Relaxed point defects in TlKGa2S4 (C2/c)

Each is one defect in a periodic cell, named by the atoms that it adds and removes. Nearby atoms may have rearranged, and its site needn't be the most stable one. Unless it was free, the lattice is the bulk crystal's, which may come from another functional.

S in place of one Ga atom (Ga15K8S33Tl8, charge +1), relaxed in r2SCAN:
64
Lattice="0 -10.4147 0 -10.4184 0 0.005 2.6064 0 -14.7823" pbc="T T T"
S -3.21 -8.475 -13.704
S -0.536 -5.894 -13.672
S 2.018 -3.28 -13.748
S -5.834 -0.587 -13.684
K -5.853 -5.813 -13.206
Tl -3.173 -3.205 -13.195
K -0.695 -0.608 -13.14
Tl 1.961 -8.452 -12.993
Ga -1.928 -7.146 -12.354
Ga -7.137 -1.943 -12.377
Ga -4.519 -9.72 -12.296
Ga 0.706 -4.513 -12.326
S -0.548 -8.426 -11.067
S -3.238 -5.759 -11.128
S -5.76 -3.233 -11.116
S -0.647 -3.199 -11.062
S -8.44 -0.559 -11.123
S -5.887 -8.405 -11.047
S -8.42 -5.886 -11.043
S -3.224 -0.643 -10.991
Ga -1.919 -9.69 -9.752
Ga -4.502 -7.102 -9.795
Ga -7.116 -4.497 -9.804
Ga 0.717 -1.918 -9.794
Tl -3.261 -3.239 -9.181
Tl -8.433 -8.452 -9.106
K -0.649 -5.8 -9.051
K -5.875 -0.649 -8.997
S -3.172 -8.329 -8.386
S -5.789 -5.779 -8.446
S -8.37 -3.169 -8.416
S -0.548 -0.571 -8.431
S 0.604 -7.197 -6.454
S -1.95 -4.553 -6.364
S -7.146 -9.77 -6.262
S -4.615 -1.971 -6.348
K -2.129 -9.941 -5.866
Tl -4.631 -7.238 -5.783
K -7.065 -4.46 -5.807
Tl 0.668 -1.93 -5.805
Ga -8.637 -8.556 -5.091
Ga -0.819 -6.05 -5.12
Ga -3.305 -3.278 -5.007
Ga -5.882 -0.738 -4.89
S 0.605 -9.912 -3.753
S -2.166 -7.238 -3.779
S -1.881 -2.003 -3.762
S -4.59 -9.721 -3.692
S 0.528 -4.744 -3.7
S -4.571 -4.633 -3.71
S -7.42 -7.154 -3.632
S -7.237 -2.027 -3.58
Ga -0.811 -8.589 -2.602
S -8.744 -6.003 -2.514
Ga -3.225 -0.669 -2.462
Ga -5.77 -3.266 -2.295
K -2.114 -4.462 -1.558
K -6.95 -9.939 -1.519
Tl -9.816 -1.859 -1.524
Tl -4.849 -6.828 -1.42
S -9.914 -7.171 -1.27
S -1.844 -9.873 -1.094
S -4.428 -1.913 -1.037
S -6.694 -4.584 -0.768

S in place of one Ga atom (Ga15K8S33Tl8, charge +2, atomic moments summing to 0.7 μB), loosely relaxed in r2SCAN:
64
Lattice="0 -10.4147 0 -10.4184 0 0.005 2.6064 0 -14.7823" pbc="T T T"
S 2.028 -3.297 -13.765
S -3.235 -8.454 -13.731
S -0.676 -5.782 -13.695
S -5.919 -0.525 -13.696
Tl -2.937 -3.52 -13.181
K -5.903 -5.822 -13.142
K -0.694 -0.55 -13.145
Tl 2.03 -8.534 -12.98
Ga -1.944 -7.16 -12.366
Ga 0.719 -4.527 -12.357
Ga -7.141 -1.949 -12.391
Ga -4.532 -9.728 -12.326
S -0.555 -8.429 -11.095
S -8.438 -5.897 -11.052
S -3.237 -5.765 -11.123
S -5.749 -3.224 -11.131
S -0.685 -3.226 -11.117
S -3.237 -0.691 -11.066
S 1.962 -0.569 -11.139
S -5.891 -8.425 -11.042
Ga -1.949 -9.713 -9.816
Ga -4.528 -7.11 -9.795
Ga -7.128 -4.483 -9.83
Ga 0.676 -1.91 -9.83
Tl -8.464 -8.471 -9.107
Tl -3.297 -3.242 -9.149
K -0.658 -5.803 -9.033
K -5.891 -0.659 -9.004
S -5.792 -5.755 -8.465
S -8.44 -3.192 -8.457
S -0.602 -0.595 -8.472
S -3.174 -8.349 -8.427
S 0.629 -7.158 -6.417
S -7.126 -9.758 -6.267
S -1.966 -4.552 -6.314
S -4.629 -1.985 -6.314
K -2.161 -9.954 -5.871
Tl 0.65 -1.901 -5.854
Tl -4.575 -7.186 -5.849
K -7.08 -4.444 -5.832
Ga -8.622 -8.562 -5.103
Ga -0.788 -6.015 -5.088
Ga -3.321 -3.278 -4.958
Ga -5.88 -0.709 -4.884
S 0.607 -9.896 -3.758
S -4.585 -9.708 -3.66
S -2.122 -7.215 -3.744
S -1.886 -2.001 -3.732
S -7.378 -7.172 -3.629
S 0.607 -4.733 -3.639
S -4.604 -4.631 -3.635
S -7.243 -1.999 -3.572
Ga -0.774 -8.576 -2.577
S -8.664 -6.016 -2.501
Ga -3.217 -0.658 -2.437
Ga -5.765 -3.186 -2.291
K -2.072 -4.454 -1.552
K -6.99 -9.946 -1.507
Tl -4.628 -7.056 -1.506
Tl -9.83 -1.835 -1.503
S -9.826 -7.153 -1.245
S -1.872 -9.816 -1.072
S -4.428 -1.901 -0.981
S -6.837 -4.405 -0.688

S in place of one Tl atom (Ga16K8S33Tl7, charge +1), loosely relaxed in r2SCAN:
64
Lattice="0 -10.4147 0 -10.4184 0 0.005 2.6064 0 -14.7823" pbc="T T T"
S 2.006 -3.356 -13.76
S -0.62 -5.809 -13.691
S -5.715 -0.728 -13.745
S -2.872 -8.775 -13.591
K -0.427 -0.914 -13.319
Tl 2.068 -8.486 -13.184
K -5.978 -5.752 -13.212
Tl -3.258 -3.231 -13.158
Ga -1.979 -7.057 -12.433
Ga -7.081 -2.043 -12.447
Ga -4.513 -9.811 -12.326
Ga 0.686 -4.531 -12.292
S -0.659 -8.803 -11.27
S -5.859 -8.394 -11.201
S -8.317 -0.6 -11.245
S -3.185 -5.797 -11.074
S -5.798 -3.355 -11.122
S 1.878 -5.979 -11.016
S -0.673 -3.178 -11.021
S -3.428 -0.875 -10.928
Ga 0.884 -1.948 -9.957
Ga -2.268 -9.786 -9.84
Ga -4.567 -7.142 -9.839
Ga -7.199 -4.585 -9.809
S 0.516 -8.749 -9.5
K -6.051 -0.437 -8.969
Tl -3.598 -3.502 -8.885
K -0.531 -5.689 -8.849
S -0.277 -0.116 -8.709
S -5.778 -5.779 -8.47
S -3.242 -8.385 -8.428
S -8.388 -3.165 -8.431
S -4.516 -1.879 -6.356
S -7.197 -9.771 -6.286
S 0.653 -7.145 -6.295
S -1.945 -4.548 -6.275
K -7.2 -4.613 -5.772
K -1.897 -9.69 -5.727
Tl -4.56 -7.138 -5.615
Tl 0.777 -1.878 -5.561
Ga -3.259 -3.208 -4.974
Ga -5.854 -0.63 -4.966
Ga -8.461 -8.434 -4.949
Ga -0.623 -5.857 -4.926
S -4.548 -9.685 -3.684
S -7.074 -7.164 -3.662
S -4.548 -4.604 -3.716
S -7.205 -1.95 -3.682
S -1.869 -1.938 -3.694
S -9.731 -9.81 -3.638
S -1.995 -7.137 -3.628
S -9.754 -4.475 -3.641
Ga -0.618 -8.449 -2.376
Ga -8.442 -5.861 -2.398
Ga -5.835 -3.257 -2.417
Ga -3.25 -0.655 -2.43
Tl -4.502 -7.185 -1.688
Tl -9.735 -1.954 -1.669
K -7.111 -9.753 -1.585
K -1.97 -4.521 -1.625
S -1.961 -9.75 -1.061
S -4.55 -1.952 -1.058
S -9.711 -7.178 -1.011
S -7.121 -4.562 -1.05

K in place of one S atom (Ga16K9S31Tl8, charge +1), relaxed in r2SCAN:
64
Lattice="0 -10.4147 0 -10.4184 0 0.005 2.6064 0 -14.7823" pbc="T T T"
Tl -7.88 -9.106 -13.804
S -2.933 -8.468 -13.786
S -5.663 -0.722 -13.772
S 2.031 -3.175 -13.714
S -0.069 -6.08 -13.307
K -5.787 -5.709 -13.285
K -0.606 -0.517 -13.151
Tl -3.272 -3.151 -13.118
Ga -4.328 -9.733 -12.502
Ga -1.83 -7.112 -12.263
Ga -7.104 -1.895 -12.345
Ga 1.032 -4.444 -12.029
S -5.757 -8.43 -11.395
S -3.249 -5.741 -11.094
S -0.699 -3.207 -11.14
S -3.258 -0.732 -11.096
S 1.947 -0.516 -11.081
K -8.452 -7.458 -11.037
S -5.808 -3.203 -11.048
S -0.742 -8.46 -10.789
Ga -7.534 -4.434 -10.139
Ga -4.665 -7.099 -9.911
Ga 0.587 -1.912 -9.826
Ga -2.182 -9.752 -9.676
Tl -3.26 -3.176 -9.116
K -5.895 -0.507 -9.03
K -0.731 -5.712 -8.896
S -6.395 -6.04 -8.846
S -8.555 -3.193 -8.455
S -3.571 -8.475 -8.4
S -0.86 -0.75 -8.397
Tl 1.32 -9.157 -8.337
S -4.519 -1.849 -6.366
S 0.742 -6.996 -6.314
S -1.889 -4.391 -6.309
S -7.045 -9.575 -6.245
K -7.09 -4.482 -5.915
Tl -4.748 -7.191 -5.756
K -2.044 -9.763 -5.741
Tl 0.497 -2.094 -5.699
Ga -0.665 -5.775 -4.966
Ga -3.28 -3.169 -4.958
Ga -5.833 -0.619 -4.96
Ga -8.454 -8.343 -4.896
S -2.053 -7.092 -3.773
S 0.651 -9.759 -3.721
S -4.567 -9.639 -3.675
S -4.555 -4.564 -3.706
S 0.634 -4.431 -3.671
S -7.223 -1.911 -3.736
S -7.054 -7.1 -3.616
S -1.894 -1.924 -3.645
Ga -0.648 -8.351 -2.512
Ga -8.445 -5.783 -2.427
Ga -5.831 -3.173 -2.446
Ga -3.283 -0.627 -2.426
Tl -9.64 -2.067 -1.664
K -7.111 -9.744 -1.645
Tl -4.364 -7.199 -1.624
K -2.039 -4.49 -1.463
S -2.049 -9.586 -1.156
S -9.814 -7.047 -1.079
S -7.211 -4.403 -1.089
S -4.573 -1.883 -1.025

K in place of one S atom (Ga16K9S31Tl8, charge +3), loosely relaxed in r2SCAN:
64
Lattice="0 -10.4147 0 -10.4184 0 0.005 2.6064 0 -14.7823" pbc="T T T"
S -3.265 -8.562 -13.742
S -6.063 -0.506 -13.666
Tl 1.564 -7.954 -13.616
S -0.666 -5.815 -13.637
S 1.522 -2.816 -13.436
K -0.998 -0.491 -13.396
K -5.609 -6.241 -13.276
Tl -3.022 -3.523 -13.323
Ga -6.815 -2.402 -12.843
Ga -1.965 -7.277 -12.374
Ga -4.51 -9.842 -12.299
Ga 0.59 -4.535 -12.191
S -5.632 -3.477 -11.38
S -0.55 -8.581 -11.147
S -3.248 -5.93 -11.094
S 1.943 -5.932 -11.077
S -3.25 -0.859 -11.076
K -8.457 -0.04 -11.09
S -5.943 -8.572 -11.043
S -0.869 -3.422 -10.811
Ga -7.097 -4.551 -9.973
Ga -1.98 -9.836 -9.869
Ga -4.529 -7.274 -9.806
Ga 0.32 -2.386 -9.322
K -0.88 -6.23 -8.921
Tl -3.496 -3.543 -8.884
K -5.506 -0.481 -8.783
S -8.029 -2.839 -8.716
Tl -8.071 -7.971 -8.57
S -5.825 -5.818 -8.535
S -0.411 -0.477 -8.507
S -3.223 -8.548 -8.432
S -7.165 -9.769 -6.288
S 0.672 -7.146 -6.316
S -1.899 -4.506 -6.343
S -4.564 -1.981 -6.314
K -1.941 -9.786 -5.762
K -7.124 -4.497 -5.799
Tl -4.568 -7.172 -5.629
Tl 0.673 -1.933 -5.609
Ga -0.638 -5.831 -4.96
Ga -3.253 -3.264 -4.961
Ga -8.458 -8.451 -4.932
Ga -5.844 -0.668 -4.943
S -9.761 -9.831 -3.692
S -4.562 -9.688 -3.69
S -7.096 -7.151 -3.663
S -2.025 -7.138 -3.726
S -4.554 -4.644 -3.698
S 0.645 -4.451 -3.701
S -1.879 -1.958 -3.705
S -7.239 -1.947 -3.685
Ga -0.658 -8.449 -2.472
Ga -3.27 -0.67 -2.454
Ga -8.484 -5.832 -2.446
Ga -5.86 -3.262 -2.442
Tl -9.795 -1.925 -1.772
Tl -4.549 -7.171 -1.744
K -7.175 -9.786 -1.623
K -1.993 -4.495 -1.587
S -1.948 -9.768 -1.113
S -9.793 -7.14 -1.086
S -7.221 -4.504 -1.066
S -4.542 -1.993 -1.084

K in place of one S atom (Ga16K9S31Tl8, charge -1), relaxed in r2SCAN:
64
Lattice="0 -10.4147 0 -10.4184 0 0.005 2.6064 0 -14.7823" pbc="T T T"
S -5.753 -0.432 -13.893
S -3.108 -8.495 -13.795
S -0.336 -6.175 -13.801
S 1.811 -3.033 -13.68
K -5.64 -6.254 -13.36
K -0.75 -0.847 -13.236
Tl 2.251 -9.053 -13.137
Tl -4.348 -2.814 -13.139
Ga 0.723 -4.617 -12.491
Ga -4.493 -9.71 -12.447
Ga -1.781 -7.256 -12.435
Ga -8.104 -1.426 -11.929
S -3.207 -5.891 -11.273
S -8.069 -5.781 -11.345
S -0.874 -3.596 -11.236
S -3.174 -0.672 -11.192
S -0.423 -8.532 -11.065
S -5.867 -8.543 -10.99
S -6.2 -2.43 -10.759
Ga 0.666 -2.366 -10.045
Ga -4.428 -7.157 -9.885
Ga -7.111 -4.267 -9.915
Ga -1.855 -9.799 -9.842
K -8.552 -9.981 -9.333
Tl -3.226 -3.239 -9.341
K -0.849 -5.981 -9.051
K -5.179 -0.264 -8.742
Tl -7.994 -6.937 -8.569
S -5.517 -5.543 -8.632
S -0.835 -0.964 -8.56
S -3.088 -8.385 -8.465
S -8.746 -3.939 -8.331
S -7.236 -9.893 -6.383
S -2.035 -4.67 -6.351
S -4.621 -2.089 -6.361
S 0.356 -7.435 -6.336
K -1.902 -9.87 -5.823
K -6.955 -4.447 -5.788
Tl 0.61 -2.12 -5.831
Tl -4.413 -7.107 -5.691
Ga -8.55 -8.561 -5.029
Ga -0.714 -5.942 -4.973
Ga -3.263 -3.31 -4.989
Ga -5.881 -0.742 -5
S -7.129 -7.194 -3.916
S -4.549 -9.75 -3.811
S 0.643 -4.541 -3.834
S -9.767 -9.91 -3.674
S -4.526 -4.657 -3.66
S -7.262 -1.984 -3.699
S -1.896 -2.015 -3.74
S -2.068 -7.181 -3.622
Ga -8.478 -5.927 -2.574
Ga -3.289 -0.715 -2.486
Ga -0.645 -8.513 -2.434
Ga -5.869 -3.27 -2.439
K -7.068 -9.719 -1.714
Tl -4.562 -7.093 -1.588
K -1.864 -4.54 -1.555
Tl -9.836 -1.827 -1.403
S -9.736 -7.179 -1.151
S -7.156 -4.675 -1.18
S -1.955 -9.854 -1.116
S -4.608 -1.954 -1.09

K in place of one S atom (Ga16K9S31Tl8, charge +2, atomic moments summing to 0.6 μB), loosely relaxed in r2SCAN:
64
Lattice="0 -10.4147 0 -10.4184 0 0.005 2.6064 0 -14.7823" pbc="T T T"
S -3.208 -8.555 -13.727
S -5.871 -0.632 -13.747
S -0.65 -5.832 -13.64
Tl 1.575 -7.967 -13.526
S 1.59 -2.822 -13.515
K -0.954 -0.539 -13.36
K -5.597 -6.267 -13.299
Tl -3.328 -3.333 -13.226
Ga -6.525 -2.793 -13.144
Ga -1.938 -7.251 -12.357
Ga -4.501 -9.868 -12.346
Ga 0.626 -4.469 -12.28
K -8.231 -0.416 -11.351
S -8.392 -5.849 -11.164
S -5.958 -8.607 -11.085
S -0.51 -8.554 -11.109
S -3.298 -5.911 -11.117
S -3.211 -0.815 -11.06
S -0.84 -3.332 -10.906
S -5.941 -2.928 -10.911
Ga -7.163 -4.494 -9.859
Ga -1.955 -9.802 -9.844
Ga -4.581 -7.269 -9.83
Ga 0.211 -2.415 -9.236
Tl -3.564 -3.55 -8.996
K -0.871 -6.127 -8.946
K -5.508 -0.45 -8.777
Tl -8.178 -8.051 -8.749
S -5.897 -5.891 -8.515
S -3.228 -8.496 -8.448
S -8.33 -3.132 -8.368
S -0.451 -0.47 -8.448
S -1.842 -4.465 -6.362
S -7.147 -9.765 -6.304
S 0.694 -7.125 -6.345
S -4.542 -1.958 -6.331
K -1.958 -9.779 -5.752
K -7.133 -4.566 -5.742
Tl -4.594 -7.208 -5.638
Tl 0.663 -1.944 -5.58
Ga -8.46 -8.454 -4.968
Ga -0.617 -5.817 -4.976
Ga -3.223 -3.25 -4.995
Ga -5.838 -0.672 -4.947
S -9.765 -9.805 -3.696
S -4.571 -9.685 -3.679
S -7.105 -7.173 -3.674
S -2.013 -7.117 -3.739
S -4.516 -4.627 -3.733
S -9.767 -4.453 -3.669
S -7.226 -1.953 -3.679
S -1.889 -1.946 -3.692
Ga -0.66 -8.422 -2.466
Ga -5.825 -3.263 -2.456
Ga -8.473 -5.842 -2.438
Ga -3.28 -0.661 -2.432
Tl -4.603 -7.072 -1.715
Tl -9.851 -1.83 -1.723
K -7.144 -9.787 -1.613
K -1.977 -4.481 -1.546
S -1.926 -9.773 -1.107
S -9.807 -7.118 -1.073
S -7.064 -4.637 -1.105
S -4.535 -2.001 -1.067

Ga in place of one S atom (Ga17K8S31Tl8, charge +1), relaxed in r2SCAN:
64
Lattice="0 -10.4147 0 -10.4184 0 0.005 2.6064 0 -14.7823" pbc="T T T"
Tl -7.831 -9.205 -13.693
S -3.095 -8.426 -13.722
S 2.049 -3.254 -13.679
S -5.611 -0.8 -13.666
S -0.252 -5.985 -13.347
K -5.792 -5.848 -13.228
K -0.594 -0.54 -13.159
Tl -3.365 -3.106 -13.078
Ga -4.404 -9.717 -12.357
Ga -7.101 -1.979 -12.283
Ga -1.967 -7.103 -12.241
Ga 0.979 -4.402 -11.99
Ga 1.41 -7.218 -11.894
S -5.897 -8.467 -11.236
S -0.708 -3.154 -11.12
S -3.166 -0.679 -11.068
S -3.294 -5.744 -11.021
S -5.832 -3.324 -11.009
S -8.434 -0.567 -11.045
S -0.636 -8.378 -10.881
Ga -7.557 -4.566 -10.084
Ga -4.674 -7.137 -9.853
Ga 0.618 -1.897 -9.767
Ga -2.044 -9.714 -9.643
Tl -3.069 -3.047 -8.987
K -5.866 -0.677 -9.002
Tl -8.307 -8.421 -8.895
K -0.713 -5.738 -8.903
S -6.327 -6.029 -8.712
S -3.47 -8.46 -8.389
S -8.625 -3.324 -8.438
S -0.739 -0.661 -8.377
S 0.577 -7.201 -6.359
S -7.269 -9.816 -6.315
S -2.022 -4.557 -6.309
S -4.593 -1.963 -6.349
K -7.1 -4.502 -5.863
K -1.941 -9.71 -5.743
Tl -4.527 -7.044 -5.698
Tl 0.694 -1.893 -5.701
Ga -8.516 -8.443 -4.958
Ga -0.657 -5.835 -4.99
Ga -5.865 -0.639 -4.989
Ga -3.282 -3.214 -4.949
S -4.572 -9.669 -3.738
S -7.096 -7.155 -3.725
S -2.031 -7.098 -3.694
S -9.753 -4.48 -3.737
S -7.215 -1.925 -3.685
S -1.896 -1.939 -3.68
S -9.772 -9.805 -3.631
S -4.548 -4.591 -3.648
Ga -8.452 -5.848 -2.463
Ga -0.663 -8.401 -2.437
Ga -5.842 -3.209 -2.404
Ga -3.296 -0.648 -2.449
Tl -4.443 -7.233 -1.7
Tl -9.644 -2.115 -1.706
K -7.117 -9.745 -1.629
K -1.996 -4.511 -1.506
S -2.1 -9.623 -1.123
S -9.792 -7.09 -1.056
S -7.209 -4.493 -1.088
S -4.567 -1.907 -1.018

Ga in place of one S atom (Ga17K8S31Tl8, charge +3), relaxed in r2SCAN:
64
Lattice="0 -10.4147 0 -10.4184 0 0.005 2.6064 0 -14.7823" pbc="T T T"
S -3.213 -8.575 -13.759
S 1.662 -3.059 -13.679
Tl 1.503 -7.977 -13.601
S -0.62 -5.876 -13.622
S -6.111 -0.445 -13.603
K -5.644 -6.18 -13.281
Tl -2.991 -3.537 -13.302
K -0.725 -0.617 -13.23
Ga -6.867 -2.397 -12.8
Ga -4.413 -9.835 -12.31
Ga -1.948 -7.294 -12.347
Ga 0.671 -4.571 -12.221
Ga -7.781 -10.024 -11.687
S -5.677 -3.422 -11.311
S -0.564 -8.569 -11.09
S -5.883 -8.542 -11.084
S -3.25 -5.912 -11.109
S -3.229 -0.85 -11.054
S -8.451 -5.955 -11.018
S -0.728 -3.27 -10.948
Ga -7.106 -4.56 -9.898
Ga -1.978 -9.818 -9.831
Ga -4.511 -7.189 -9.724
Ga 0.48 -2.198 -9.468
K -0.816 -6.069 -8.932
Tl -3.486 -3.499 -8.853
K -5.636 -0.537 -8.826
Tl -8.626 -8.598 -8.715
S -8.053 -2.903 -8.581
S -5.784 -5.772 -8.48
S -3.253 -8.54 -8.412
S -0.481 -0.501 -8.43
S -7.079 -9.635 -6.272
S 0.764 -7.043 -6.34
S -1.898 -4.449 -6.309
S -4.527 -1.926 -6.297
K -7.182 -4.558 -5.762
K -2.04 -9.845 -5.727
Tl -4.675 -7.237 -5.637
Tl 0.555 -2.018 -5.6
Ga -0.666 -5.844 -4.979
Ga -8.462 -8.405 -4.924
Ga -3.285 -3.253 -4.916
Ga -5.872 -0.655 -4.947
S -2.042 -7.174 -3.77
S 0.632 -9.816 -3.747
S -4.595 -4.624 -3.665
S 0.598 -4.472 -3.67
S -7.267 -1.951 -3.721
S -4.6 -9.691 -3.65
S -7.118 -7.151 -3.577
S -1.922 -1.962 -3.618
Ga -0.669 -8.453 -2.493
Ga -8.51 -5.817 -2.395
Ga -5.888 -3.221 -2.424
Ga -3.314 -0.654 -2.388
Tl -4.533 -7.217 -1.754
Tl -9.791 -1.944 -1.812
K -7.208 -9.814 -1.625
K -2.003 -4.584 -1.631
S -1.971 -9.721 -1.091
S -9.853 -7.142 -1.055
S -7.29 -4.428 -1.043
S -4.638 -1.913 -1.017

Ga in place of one S atom (Ga17K8S31Tl8, charge +5), loosely relaxed in r2SCAN:
64
Lattice="0 -10.4147 0 -10.4184 0 0.005 2.6064 0 -14.7823" pbc="T T T"
Tl 1.206 -7.866 -14.006
S -3.227 -8.619 -13.733
S -0.536 -6.016 -13.61
S 1.625 -3.05 -13.634
S -6.08 -0.488 -13.609
K -5.614 -6.044 -13.257
Tl -3.047 -3.452 -13.237
K -0.703 -0.696 -13.203
Ga -7.325 -9.12 -12.755
Ga -6.948 -2.413 -12.7
Ga -4.325 -9.918 -12.271
Ga -1.959 -7.404 -12.284
Ga 0.735 -4.617 -12.168
S -5.689 -3.337 -11.224
S -5.901 -8.672 -11.057
S -0.512 -8.643 -11.092
S -8.341 -6.021 -11.084
S -3.223 -5.925 -11.134
S -3.195 -0.95 -11.044
S -0.755 -3.409 -10.945
Ga -7.102 -4.604 -9.876
Ga -1.941 -9.893 -9.836
Ga -4.458 -7.139 -9.709
Ga 0.393 -2.342 -9.409
K -0.813 -6.124 -8.889
K -5.748 -0.668 -8.841
Tl -8.581 -8.573 -8.676
Tl -3.464 -3.495 -8.703
S -3.318 -8.634 -8.487
S -5.784 -5.821 -8.467
S -8.131 -3.033 -8.545
S -0.491 -0.582 -8.423
S -7.001 -9.546 -6.269
S 0.755 -7.018 -6.294
S -1.889 -4.423 -6.254
S -4.462 -1.847 -6.281
K -2.038 -9.82 -5.724
Tl -4.703 -7.26 -5.666
K -7.23 -4.579 -5.731
Tl 0.49 -2.094 -5.605
Ga -8.454 -8.399 -4.925
Ga -0.684 -5.853 -4.931
Ga -3.28 -3.202 -4.883
Ga -5.858 -0.619 -4.945
S -9.752 -9.848 -3.765
S -7.265 -1.937 -3.756
S -2.036 -7.169 -3.678
S -4.624 -4.582 -3.669
S -4.614 -9.649 -3.607
S 0.527 -4.478 -3.567
S -7.177 -7.13 -3.509
S -1.944 -1.901 -3.543
Ga -0.616 -8.489 -2.54
Ga -5.925 -3.195 -2.421
Ga -3.393 -0.635 -2.354
Ga -8.522 -5.759 -2.336
Tl -4.669 -7.093 -1.82
Tl -9.732 -1.994 -1.809
K -7.183 -9.837 -1.647
K -2.117 -4.465 -1.623
S -1.845 -9.786 -1.04
S -9.78 -7.271 -0.979
S -7.313 -4.372 -0.991
S -4.695 -1.891 -0.982

Ga in place of one S atom (Ga17K8S31Tl8, charge -1), loosely relaxed in r2SCAN:
64
Lattice="0 -10.4147 0 -10.4184 0 0.005 2.6064 0 -14.7823" pbc="T T T"
S -1.109 -5.494 -13.845
S 1.73 -3.023 -13.825
S -3.23 -8.534 -13.733
S -5.691 -0.817 -13.592
K -5.563 -6.124 -13.296
Tl 2.268 -8.787 -13.156
K -0.545 -0.666 -13.17
Tl -3.408 -3.151 -13.058
Ga -1.975 -7.074 -12.47
Ga 0.544 -4.523 -12.4
Ga -7.226 -2.074 -12.36
Ga -4.427 -9.825 -12.266
Ga 1.917 -6.351 -11.525
S -0.461 -8.246 -11.2
S -6.059 -3.624 -11.19
S -3.274 -5.82 -11.067
S -5.787 -8.544 -10.996
S -0.777 -3.16 -10.993
S -8.39 -0.651 -11.013
S -3.06 -0.662 -10.983
Ga -1.776 -9.595 -9.796
Ga -4.489 -7.178 -9.714
Ga -7.506 -4.896 -9.733
Ga 0.676 -1.974 -9.732
Tl -3.452 -3.433 -9.167
Tl -8.3 -8.385 -9.083
K -0.647 -5.746 -8.966
K -5.931 -0.854 -9.008
S -3.046 -8.336 -8.38
S -5.782 -5.868 -8.364
S -0.418 -0.409 -8.441
S -8.473 -3.257 -8.311
S 0.654 -7.137 -6.382
S -4.544 -1.937 -6.353
S -7.179 -9.786 -6.325
S -1.978 -4.555 -6.314
K -1.968 -9.817 -5.768
K -7.142 -4.562 -5.759
Tl -4.544 -7.137 -5.723
Tl 0.691 -1.92 -5.748
Ga -8.488 -8.442 -5.004
Ga -0.637 -5.862 -4.986
Ga -3.274 -3.239 -4.968
Ga -5.857 -0.667 -4.97
S 0.653 -9.812 -3.711
S -4.588 -9.694 -3.705
S -7.118 -7.165 -3.705
S -2.017 -7.146 -3.71
S -4.561 -4.601 -3.671
S 0.628 -4.466 -3.71
S -7.238 -1.95 -3.701
S -1.918 -1.97 -3.662
Ga -8.507 -5.864 -2.452
Ga -0.643 -8.44 -2.443
Ga -5.861 -3.22 -2.403
Ga -3.304 -0.653 -2.427
K -7.17 -9.809 -1.596
Tl -4.591 -7.11 -1.63
K -1.929 -4.615 -1.583
Tl -9.868 -1.893 -1.575
S -1.974 -9.747 -1.125
S -7.203 -4.548 -1.107
S -9.799 -7.133 -1.046
S -4.624 -1.891 -1.025

Ga in place of one S atom (Ga17K8S31Tl8, charge -3), relaxed in r2SCAN:
64
Lattice="0 -10.4147 0 -10.4184 0 0.005 2.6064 0 -14.7823" pbc="T T T"
S -3.405 -8.377 -13.809
S 1.85 -3.155 -13.806
S -0.683 -5.829 -13.742
S -5.947 -0.545 -13.711
K -5.769 -5.935 -13.152
K -0.578 -0.721 -13.163
Tl -3.212 -3.292 -13.105
Tl 1.986 -8.506 -13.022
Ga -4.577 -9.71 -12.37
Ga -2.006 -7.181 -12.448
Ga 0.669 -4.536 -12.411
Ga -7.211 -1.951 -12.419
S -0.62 -8.489 -11.236
S -8.432 -5.913 -11.187
S -5.805 -3.267 -11.218
S -3.26 -0.709 -11.173
S -3.216 -5.811 -11.097
S -0.698 -3.292 -11.083
S -8.464 -0.625 -11.051
S -5.902 -8.461 -11.002
Ga -1.951 -9.76 -9.904
Ga -7.153 -4.55 -9.899
Ga -4.5 -7.161 -9.779
Ga 0.656 -2 -9.797
K -5.763 -0.793 -9.094
K -0.542 -5.988 -9.002
Tl -8.441 -8.565 -8.795
Tl -3.193 -3.333 -8.819
S -3.12 -8.424 -8.458
S -5.732 -5.696 -8.512
S -8.472 -3.348 -8.47
S -0.765 -0.73 -8.522
Ga -7.125 -9.674 -6.656
S -1.971 -4.57 -6.271
S -4.436 -1.984 -6.343
S 0.609 -7.063 -6.249
Tl -9.179 -1.316 -6.052
Tl -5.067 -7.642 -6
K -1.915 -9.794 -5.681
K -7.262 -4.614 -5.688
Ga -5.886 -0.607 -5.109
Ga -8.421 -8.496 -5.012
Ga -0.681 -5.841 -4.894
Ga -3.252 -3.267 -4.923
S -7.149 -1.986 -3.661
S -4.534 -9.757 -3.63
S -2.048 -7.159 -3.622
S -4.574 -4.617 -3.632
S 0.616 -4.472 -3.602
S -1.909 -1.97 -3.599
S 0.618 -9.726 -3.541
S -7.188 -7.135 -3.515
Ga -0.679 -8.393 -2.293
Ga -8.541 -5.828 -2.289
Ga -5.841 -3.253 -2.345
Ga -3.257 -0.67 -2.332
Tl -4.567 -7.213 -1.87
Tl -9.721 -1.949 -1.891
K -7.144 -9.84 -1.659
K -1.982 -4.576 -1.599
S -2.01 -9.716 -0.956
S -7.231 -4.464 -0.959
S -9.893 -7.043 -0.872
S -4.567 -1.956 -0.933
